Relaxed structures from a DFT study of Al(EtCp)(CH3)2 adsorbed on Al/Ir-terminated IrAl(110)

They can include metastable forms and reference structures, such as a clean host or a free molecule. Learned potentials proposed many of the starting structures, and made any amorphous part.

A slab (Al57C9H15Ir56), relaxed in rev-vdW-DF2 with the first 56 atoms held:
137
Lattice="14.7277 0 0 -4.9092 12.1497 0 0 0 25" pbc="T T F"
Al 3.682 0 6
Al 11.046 0 6
Ir 1.227 0.868 6
Ir 8.591 0.868 6
Al 6.137 1.736 6
Al 13.5 1.736 6
Ir 3.682 2.603 6
Ir 11.046 2.603 6
Al 1.227 3.471 6
Al 8.591 3.471 6
Ir -1.227 4.339 6
Ir 6.137 4.339 6
Al 3.682 5.207 6
Al 11.046 5.207 6
Ir 1.227 6.075 6
Ir 8.591 6.075 6
Al -1.227 6.943 6
Al 6.137 6.943 6
Ir 3.682 7.811 6
Ir 11.046 7.811 6
Al 1.227 8.678 6
Al 8.591 8.678 6
Ir -1.227 9.546 6
Ir 6.137 9.546 6
Al -3.682 10.414 6
Al 3.682 10.414 6
Ir 1.227 11.282 6
Ir 8.591 11.282 6
Al 0 0 8.126
Al 7.364 0 8.126
Ir 4.909 0.868 8.126
Ir 12.273 0.868 8.126
Al 2.455 1.736 8.126
Al 9.819 1.736 8.126
Ir 0 2.603 8.126
Ir 7.364 2.603 8.126
Al 4.909 3.471 8.126
Al 12.273 3.471 8.126
Ir 2.455 4.339 8.126
Ir 9.819 4.339 8.126
Al 0 5.207 8.126
Al 7.364 5.207 8.126
Ir -2.455 6.075 8.126
Ir 4.909 6.075 8.126
Al 2.455 6.943 8.126
Al 9.819 6.943 8.126
Ir 0 7.811 8.126
Ir 7.364 7.811 8.126
Al -2.455 8.678 8.126
Al 4.909 8.678 8.126
Ir 2.455 9.546 8.126
Ir 9.819 9.546 8.126
Al 0 10.414 8.126
Al 7.364 10.414 8.126
Ir -2.455 11.282 8.126
Ir 4.909 11.282 8.126
Ir 8.592 0.864 10.194
Ir 3.683 2.602 10.194
Ir 11.047 2.592 10.195
Ir -1.201 4.301 10.215
Ir 6.136 4.337 10.192
Ir 1.234 6.071 10.19
Ir 8.585 6.076 10.192
Ir 3.681 7.816 10.192
Ir 11.019 7.838 10.213
Ir 6.139 9.542 10.198
Ir -1.244 9.582 10.215
Ir 1.226 11.288 10.195
Ir 8.608 11.258 10.231
Al 6.126 12.139 10.232
Al 3.689 0.005 10.294
Ir 1.223 0.873 10.253
Al 6.143 1.739 10.257
Al 13.499 1.736 10.305
Al 1.233 3.474 10.287
Al 8.592 3.468 10.264
Al 3.693 5.216 10.261
Al 11.045 5.203 10.255
Al -1.224 6.937 10.258
Al 6.131 6.939 10.261
Al 1.23 8.68 10.255
Al 8.58 8.669 10.288
Al -3.68 10.418 10.288
Al 3.683 10.415 10.268
Ir 4.95 0.893 12.28
Ir 12.24 0.86 12.304
Ir 7.363 2.599 12.27
Ir 9.8 4.338 12.269
Ir 2.49 4.369 12.266
Ir 4.916 6.085 12.277
Ir 12.261 6.062 12.257
Ir 0.027 7.829 12.264
Ir 7.331 7.789 12.281
Ir 2.46 9.544 12.269
Ir 4.925 11.3 12.265
Al -0.003 0.009 12.445
Al 2.494 1.758 12.4
Al 12.227 3.482 12.437
Al -0.003 5.267 12.437
Al 9.794 6.908 12.448
Al -2.401 8.607 12.378
Ir 9.849 9.552 12.399
Ir -2.484 11.253 12.425
Al 7.393 0.001 12.509
Al 9.804 1.748 12.534
Ir 0.02 2.66 12.483
Al 4.936 3.5 12.526
Al 7.346 5.188 12.527
Al 2.475 6.957 12.526
Al 4.894 8.682 12.512
Al 0.038 10.432 12.452
Al 7.348 10.409 12.453
Al 13.541 1.238 14.387
C 10.766 9.442 14.413
C -2.737 10.307 14.423
C 9.613 10.316 14.463
C -3.142 11.699 14.52
C 0.272 3.07 14.657
H 1.224 3.622 14.705
C -4.666 11.749 14.697
H 10.784 8.461 14.895
H -1.825 9.949 14.91
H 8.688 9.975 14.935
H 2.471 1.554 15.007
H 3.693 0.299 15.074
H -0.502 3.714 15.1
C 2.638 0.507 15.318
H 0.45 2.234 15.368
H 9.858 11.984 15.763
H 11.938 2.388 16.032
C 12.579 1.493 16.084
H 11.914 0.633 16.263
C 2.422 0.398 16.833
H 13.243 1.604 16.957
H 1.418 0.728 17.139
H -2.353 11.511 17.177
H 3.15 1.028 17.364

A slab (Al57C9H15Ir56), relaxed in rev-vdW-DF2 with the first 56 atoms held:
137
Lattice="14.7277 0 0 -4.9092 12.1497 0 0 0 25" pbc="T T F"
Al 3.682 0 6
Al 11.046 0 6
Ir 1.227 0.868 6
Ir 8.591 0.868 6
Al 6.137 1.736 6
Al 13.5 1.736 6
Ir 3.682 2.603 6
Ir 11.046 2.603 6
Al 1.227 3.471 6
Al 8.591 3.471 6
Ir -1.227 4.339 6
Ir 6.137 4.339 6
Al 3.682 5.207 6
Al 11.046 5.207 6
Ir 1.227 6.075 6
Ir 8.591 6.075 6
Al -1.227 6.943 6
Al 6.137 6.943 6
Ir 3.682 7.811 6
Ir 11.046 7.811 6
Al 1.227 8.678 6
Al 8.591 8.678 6
Ir -1.227 9.546 6
Ir 6.137 9.546 6
Al -3.682 10.414 6
Al 3.682 10.414 6
Ir 1.227 11.282 6
Ir 8.591 11.282 6
Al 0 0 8.126
Al 7.364 0 8.126
Ir 4.909 0.868 8.126
Ir 12.273 0.868 8.126
Al 2.455 1.736 8.126
Al 9.819 1.736 8.126
Ir 0 2.603 8.126
Ir 7.364 2.603 8.126
Al 4.909 3.471 8.126
Al 12.273 3.471 8.126
Ir 2.455 4.339 8.126
Ir 9.819 4.339 8.126
Al 0 5.207 8.126
Al 7.364 5.207 8.126
Ir -2.455 6.075 8.126
Ir 4.909 6.075 8.126
Al 2.455 6.943 8.126
Al 9.819 6.943 8.126
Ir 0 7.811 8.126
Ir 7.364 7.811 8.126
Al -2.455 8.678 8.126
Al 4.909 8.678 8.126
Ir 2.455 9.546 8.126
Ir 9.819 9.546 8.126
Al 0 10.414 8.126
Al 7.364 10.414 8.126
Ir -2.455 11.282 8.126
Ir 4.909 11.282 8.126
Ir 8.592 0.861 10.194
Ir 3.681 2.604 10.192
Ir 11.06 2.57 10.213
Ir -1.196 4.308 10.213
Ir 6.133 4.337 10.192
Ir 1.234 6.071 10.194
Ir 8.586 6.077 10.193
Ir 3.683 7.813 10.192
Ir 11.037 7.821 10.192
Al 8.576 8.668 10.232
Ir 6.136 9.55 10.198
Ir -1.251 9.585 10.219
Ir 1.227 11.287 10.194
Ir 8.572 11.306 10.234
Al 3.684 0.004 10.281
Ir 1.227 0.864 10.251
Al 6.146 1.744 10.258
Al 13.498 1.733 10.293
Al 1.237 3.479 10.293
Al 8.588 3.473 10.257
Al 3.686 5.211 10.259
Al 11.044 5.216 10.259
Al -1.227 6.947 10.253
Al 6.135 6.941 10.272
Al 1.229 8.679 10.266
Al -3.682 10.412 10.302
Al 3.68 10.412 10.257
Al 6.13 12.144 10.292
Ir 4.943 0.891 12.259
Ir 7.365 2.614 12.274
Ir 9.797 4.342 12.262
Ir 2.491 4.369 12.287
Ir -2.437 6.077 12.261
Ir 4.903 6.071 12.271
Ir 0.005 7.808 12.265
Ir 7.387 7.811 12.266
Ir 2.476 9.55 12.273
Ir 9.799 9.514 12.299
Ir 4.887 11.256 12.281
Ir 12.274 0.913 12.43
Al 9.776 1.73 12.43
Al 2.485 1.776 12.389
Ir -0.04 2.581 12.416
Al 12.229 3.54 12.373
Al -2.448 8.641 12.446
Al 0.06 10.387 12.449
Al 9.818 12.13 12.431
Al 7.365 0.005 12.514
Al 4.937 3.489 12.53
Al 0.028 5.235 12.46
Al 7.353 5.213 12.514
Al 9.836 6.925 12.53
Al 2.464 6.968 12.525
Al 4.917 8.653 12.51
Al 7.354 10.397 12.459
Ir -2.376 11.28 12.481
C -0.951 2.643 14.432
Al -4.103 10.61 14.372
C 12.956 0.415 14.474
C 0.197 1.76 14.454
C 12.522 1.8 14.5
C -1.949 11.586 14.642
H 3.796 0.154 14.656
C 14.458 0.327 14.677
H 1.126 2.086 14.929
H 10.873 3.158 14.892
H -0.941 3.618 14.928
H 7.425 11.8 14.947
H 9.948 0.702 14.958
H -1.596 10.684 15.163
H -2.705 12.078 15.288
C 11.387 2.306 15.377
H 14.631 0.088 15.75
C 10.367 1.259 15.814
H -3.415 8.752 16.007
C 10.642 9.625 16.073
H 9.529 1.737 16.339
H 11.866 2.736 16.279
H 9.633 9.237 16.284
H 10.817 0.518 16.493
H -3.763 10.234 16.933
